Relaxed crystal structures

Nb2N (P-31m), relaxed in r2SCAN+rVV10:
{"group": "P-31m", "cell": {"a": 5.292, "c": 4.968}, "sites": [["Nb", "6k", 0.3338, 0, 0.2481], ["N", "1a", 0, 0, 0], ["N", "2d", "1/3", "2/3", 0.5]]}

Nb6GaSn (Pm-3), relaxed in r2SCAN+rVV10:
{"group": "Pm-3", "cell": {"a": 5.222}, "sites": [["Nb", "6f", 0.2432, 0, 0.5], ["Ga", "1a", 0, 0, 0], ["Sn", "1b", 0.5, 0.5, 0.5]]}
